Relaxed structures from a DFT study of the CsCl-type RuAl(110) / about 10 Å of melt-quenched TiN / CsCl-type RuAl(110) junction

They can include metastable forms and reference structures, such as a clean host or a free molecule. Learned potentials proposed many of the starting structures, and made any amorphous part.

One of the parted halves (30 Al, 34 N, 30 Ru and 34 Ti atoms), relaxed in r2SCAN with the first 24 atoms held:
128
Lattice="8.9491 0 0 2.983 8.4373 0 0 0 43" pbc="T T F"
Ru 1.191 2.038 33.531
Ru 4.174 2.038 33.531
Ru 7.157 2.038 33.531
Al 2.683 4.147 33.531
Al 5.666 4.147 33.531
Al 8.649 4.147 33.531
Ru 4.174 6.256 33.531
Ru 7.157 6.256 33.531
Ru 10.14 6.256 33.531
Al 5.666 8.366 33.531
Al 8.649 8.366 33.531
Al 11.632 8.366 33.531
Al 2.683 2.038 35.641
Al 5.666 2.038 35.641
Al 8.649 2.038 35.641
Ru 4.174 4.147 35.641
Ru 7.157 4.147 35.641
Ru 10.14 4.147 35.641
Al 2.683 6.256 35.641
Al 5.666 6.256 35.641
Al 8.649 6.256 35.641
Ru 4.174 8.366 35.641
Ru 7.157 8.366 35.641
Ru 10.14 8.366 35.641
N 3.61 0.035 16.435
N 0.399 0.785 16.503
N 9.627 7.458 16.596
N 4.806 3.457 16.652
N 7.509 5.176 16.797
Ti 4.819 7.899 16.971
Ti 4.408 1.672 17.178
N 3.758 6.111 17.23
Ti 7.747 7.102 17.257
Ti 7.609 0.488 17.427
Ti 5.781 4.974 17.477
Ti 3.295 4.218 17.567
Ti 1.08 2.02 17.728
Ti 10.397 6.254 17.735
N 10.283 4.156 17.875
Ti 8.324 4.318 18.29
N 5.73 1.013 18.356
N 3.077 2.307 18.397
N 5.99 6.777 18.424
N 8.327 2.191 18.66
N 1.511 0.286 18.796
N 11.092 7.692 18.877
N 8.744 6.241 18.98
N 6.524 4.208 19.167
Ti 4.028 6.7 19.266
N 3.705 4.711 19.475
Ti 6.589 2.176 19.565
Ti 2.996 0.873 19.78
Ti 2.122 3.683 19.869
Ti 7.016 6.276 20.031
Ti 9.075 0.843 20.168
Ti 10.115 6.903 20.465
Ti 5.158 4.299 20.76
N 1.905 1.965 21.033
N 7.345 1.052 21.135
N 10.113 4.909 21.143
N 3.277 7.367 21.263
N 6.695 8.052 21.272
N 5.195 2.472 21.422
N 6.898 4.956 21.616
Ti 5.544 0.454 21.986
Ti 5.044 6.853 22.117
Ti 7.195 2.894 22.315
N 4.27 5.042 22.382
Ti 10.049 3.224 22.491
Ti 8.47 5.605 22.467
Ti 2.45 5.742 22.524
N 9.725 7.26 22.549
Ti 2.935 1.029 22.637
Ti 8.301 0.135 22.868
Ti 4.464 3.299 23.387
N 8.67 2.139 23.617
N 4.789 8.227 23.715
N 4.748 0.881 23.788
N 9.933 4.857 23.758
N 2.572 2.585 23.857
N 6.369 3.351 24.049
N 7.642 6.119 24.32
Ti 9.668 6.725 24.656
Ti 1.175 1.445 24.806
Ti 6.455 1.441 24.751
Ti 8.407 3.909 24.836
Ti 6.748 7.872 24.908
N 10.791 8.317 24.864
Ti 2.321 4.184 25.044
N 4.119 4.888 24.954
Ti 6.047 5 25.038
Ti 3.72 7.026 25.029
Ru 10.263 8.291 26.867
Ru 4.179 4.243 27.025
Ru 7.119 4.137 27.141
Ru 10.026 4.091 27.097
Ru 4.28 8.388 27.066
Ru 7.271 8.412 27.114
Al 8.617 2.007 27.266
Al 2.73 2.085 27.254
Al 5.681 2.068 27.339
Al 8.621 6.248 27.29
Al 2.596 6.18 27.391
Al 5.701 6.343 27.369
Al 11.633 8.35 29.247
Ru 1.192 2.03 29.307
Ru 7.17 2.006 29.334
Ru 4.171 2.067 29.323
Al 2.673 4.141 29.285
Al 5.648 4.149 29.312
Al 8.636 4.132 29.337
Ru 4.17 6.255 29.348
Ru 7.175 6.258 29.342
Ru 10.116 6.252 29.348
Al 5.691 8.376 29.319
Al 8.684 8.368 29.315
Al 2.677 2.034 31.434
Al 5.663 2.041 31.44
Al 8.658 2.042 31.439
Ru 7.15 4.145 31.426
Ru 10.147 4.146 31.428
Ru 4.17 4.151 31.434
Al 2.68 6.259 31.445
Al 5.669 6.264 31.442
Ru 4.166 8.365 31.412
Ru 7.165 8.374 31.422
Ru 10.151 8.368 31.428
Al 8.645 6.257 31.459

One of the parted halves (30 Al and 30 Ru atoms), relaxed in r2SCAN with the first 24 atoms held:
60
Lattice="8.9491 0 0 2.983 8.4373 0 0 0 43" pbc="T T F"
Al 1.492 0 6.5
Al 4.475 0 6.5
Al 7.458 0 6.5
Ru 2.983 2.109 6.5
Ru 5.966 2.109 6.5
Ru 8.949 2.109 6.5
Al 1.492 4.219 6.5
Al 4.475 4.219 6.5
Al 7.458 4.219 6.5
Ru 2.983 6.328 6.5
Ru 5.966 6.328 6.5
Ru 8.949 6.328 6.5
Ru 0 0 8.609
Ru 2.983 0 8.609
Ru 5.966 0 8.609
Al 1.492 2.109 8.609
Al 4.475 2.109 8.609
Al 7.458 2.109 8.609
Ru 2.983 4.219 8.609
Ru 5.966 4.219 8.609
Ru 8.949 4.219 8.609
Al 4.475 6.328 8.609
Al 7.458 6.328 8.609
Al 10.441 6.328 8.609
Al 1.492 -0.001 10.702
Al 4.474 0 10.702
Al 7.458 0 10.702
Ru 2.982 2.109 10.711
Ru 5.966 2.109 10.711
Ru 8.95 2.109 10.711
Al 1.491 4.218 10.702
Al 4.474 4.218 10.702
Al 7.458 4.218 10.702
Ru 2.983 6.328 10.711
Ru 5.966 6.327 10.711
Ru 8.949 6.328 10.711
Ru 0.001 0.001 12.796
Ru 2.983 0.001 12.795
Ru 5.966 0.003 12.796
Al 1.492 2.111 12.821
Al 4.472 2.111 12.819
Al 7.46 2.111 12.819
Ru 2.983 4.221 12.795
Ru 5.966 4.218 12.796
Ru 8.949 4.221 12.797
Al 4.476 6.328 12.82
Al 7.457 6.33 12.821
Al 10.44 6.33 12.82
Al 1.491 0.001 14.885
Al 7.457 0 14.885
Ru 2.985 2.107 14.91
Ru 5.965 2.109 14.908
Ru 8.948 2.109 14.912
Al 1.493 4.215 14.886
Al 4.475 4.219 14.885
Al 7.456 4.22 14.886
Ru 2.982 6.328 14.91
Ru 5.965 6.329 14.911
Ru 8.951 6.326 14.911
Al 7.459 8.435 14.886

One of the parted halves (30 Al and 30 Ru atoms, net moment 5.9 μB), relaxed in r2SCAN with the first 24 atoms held:
60
Lattice="8.9491 0 0 2.983 8.4373 0 0 0 43" pbc="T T F"
Al 1.492 0 6.5
Al 4.475 0 6.5
Al 7.458 0 6.5
Ru 2.983 2.109 6.5
Ru 5.966 2.109 6.5
Ru 8.949 2.109 6.5
Al 1.492 4.219 6.5
Al 4.475 4.219 6.5
Al 7.458 4.219 6.5
Ru 2.983 6.328 6.5
Ru 5.966 6.328 6.5
Ru 8.949 6.328 6.5
Ru 0 0 8.609
Ru 2.983 0 8.609
Ru 5.966 0 8.609
Al 1.492 2.109 8.609
Al 4.475 2.109 8.609
Al 7.458 2.109 8.609
Ru 2.983 4.219 8.609
Ru 5.966 4.219 8.609
Ru 8.949 4.219 8.609
Al 4.475 6.328 8.609
Al 7.458 6.328 8.609
Al 10.441 6.328 8.609
Al 1.492 0 10.705
Al 4.474 0 10.705
Al 7.457 0 10.706
Ru 2.983 2.109 10.711
Ru 5.966 2.109 10.711
Ru 8.949 2.109 10.711
Al 1.491 4.218 10.705
Al 4.475 4.219 10.705
Al 7.458 4.218 10.705
Ru 2.983 6.328 10.711
Ru 5.966 6.328 10.711
Ru 8.949 6.328 10.711
Ru 0 0 12.802
Ru 2.983 0 12.802
Ru 5.966 0 12.802
Al 1.492 2.11 12.817
Al 4.474 2.11 12.817
Al 7.457 2.109 12.817
Ru 2.983 4.219 12.802
Ru 5.966 4.219 12.802
Ru 8.949 4.218 12.803
Al 4.474 6.328 12.816
Al 7.458 6.328 12.817
Al 10.44 6.328 12.816
Al 1.491 0.001 14.891
Al 7.457 0.001 14.891
Ru 2.984 2.109 14.914
Ru 5.965 2.109 14.913
Ru 8.949 2.11 14.914
Al 1.492 4.218 14.891
Al 4.474 4.219 14.89
Al 7.457 4.219 14.892
Ru 2.983 6.328 14.914
Ru 5.965 6.328 14.914
Ru 8.95 6.328 14.913
Al 7.458 8.436 14.891

One of the parted halves (30 Al, 34 N, 30 Ru and 34 Ti atoms), relaxed in r2SCAN with the first 24 atoms held:
128
Lattice="8.9491 0 0 2.983 8.4373 0 0 0 43" pbc="T T F"
Al 3.396 1.375 33.489
Al 6.379 1.375 33.489
Al 9.362 1.375 33.489
Ru 1.905 3.485 33.489
Ru 4.888 3.485 33.489
Ru 7.871 3.485 33.489
Al 3.396 5.594 33.489
Al 6.379 5.594 33.489
Al 9.362 5.594 33.489
Ru 4.888 7.703 33.489
Ru 7.871 7.703 33.489
Ru 10.854 7.703 33.489
Ru 1.905 1.375 35.598
Ru 4.888 1.375 35.598
Ru 7.871 1.375 35.598
Al 3.396 3.485 35.598
Al 6.379 3.485 35.598
Al 9.362 3.485 35.598
Ru 4.888 5.594 35.598
Ru 7.871 5.594 35.598
Ru 10.854 5.594 35.598
Al 3.396 7.703 35.598
Al 6.379 7.703 35.598
Al 9.362 7.703 35.598
N 5.471 0.707 16.361
Ti 7.077 1.728 16.585
N 7.4 3.594 16.638
N 6.304 5.96 16.933
Ti 7.398 7.61 16.886
N 2.893 6.404 17.311
Ti 5.583 4.123 17.525
N 3.656 3.112 17.576
N 8.678 1.051 17.688
Ti 8.239 5.147 17.67
Ti 4.774 6.857 17.778
N 3.005 0.101 17.891
Ti 4.58 1.484 18.049
Ti 1.907 2.062 17.958
N 9.933 3.797 18.029
Ti 10.627 7.703 17.969
N 8.794 6.995 18.093
Ti 2.737 4.744 18.278
N 6.259 2.33 18.422
Ti 8.162 2.888 18.503
N 4.72 5.251 19.037
N 8.172 4.763 19.625
Ti 0.285 0.712 19.728
N 2.146 1.987 19.942
N 10.607 8.004 19.98
Ti 5.901 8.381 19.977
N 4.654 0.822 20.092
Ti 9.218 6.519 20.129
Ti 6.424 1.512 20.219
Ti 9.815 3.606 20.322
N 2.079 5.193 20.316
N 8.307 2.23 20.44
Ti 6.247 5.002 20.354
Ti 3.7 6.292 20.424
N 7.12 6.796 20.944
Ti 3.76 2.306 21.203
N 4.11 8.14 21.19
N 5.745 3.057 21.35
N 4.818 5.615 21.852
Ti 7.919 8.242 22.097
Ti 7.675 2.847 22.214
Ti 11.03 8.206 22.181
N 9.569 6.749 22.28
N 9.362 3.906 22.415
N 3.235 0.864 22.494
Ti 1.879 5.13 22.526
Ti 7.877 5.565 22.535
Ti 5.082 7.387 22.699
N 3.164 3.508 22.838
Ti 1.644 2.129 22.948
Ti 5.1 4.112 22.981
N 8.431 1.536 23.379
N 3.329 7.483 23.648
N 5.875 0.239 23.832
N 7.024 3.979 23.832
N 6.925 6.995 23.767
Ti 9.101 6.832 24.472
Ti 3.8 0.596 24.572
Ti 6.545 1.767 24.693
Ti 8.969 3.94 24.685
N 10.538 5.231 24.687
N 1.904 1.875 24.847
Ti 0.306 0.684 24.913
N 4.714 2.309 24.903
Ti 3.17 3.478 24.92
N 4.654 5.002 24.879
Ti 6.552 5.54 25.038
Ti 3.259 6.263 25.065
Ru 1.97 1.409 26.883
Ru 7.9 1.364 26.916
Ru 4.896 1.523 26.902
Ru 10.721 5.426 26.855
Ru 4.845 5.523 27.024
Ru 7.925 5.612 27.004
Al 6.397 7.719 27.215
Al 9.344 7.775 27.21
Al 6.469 3.505 27.288
Al 3.415 7.697 27.317
Al 9.315 3.395 27.382
Al 3.369 3.492 27.529
Al 9.374 1.334 29.234
Al 3.409 1.368 29.24
Al 6.374 1.367 29.216
Al 6.399 5.616 29.233
Ru 7.875 7.729 29.246
Ru 10.829 7.686 29.244
Ru 4.927 3.499 29.347
Ru 7.863 3.471 29.341
Al 3.378 5.605 29.262
Al 9.351 5.602 29.272
Ru 4.91 7.698 29.252
Ru 1.867 3.476 29.365
Ru 1.907 1.37 31.376
Ru 4.892 1.377 31.379
Ru 7.87 1.36 31.364
Al 3.402 3.485 31.422
Al 6.385 3.485 31.439
Al 9.35 3.482 31.443
Ru 4.889 5.599 31.381
Ru 7.865 5.604 31.375
Ru 10.855 5.596 31.385
Al 3.399 7.701 31.376
Al 6.382 7.708 31.386
Al 9.357 7.702 31.387
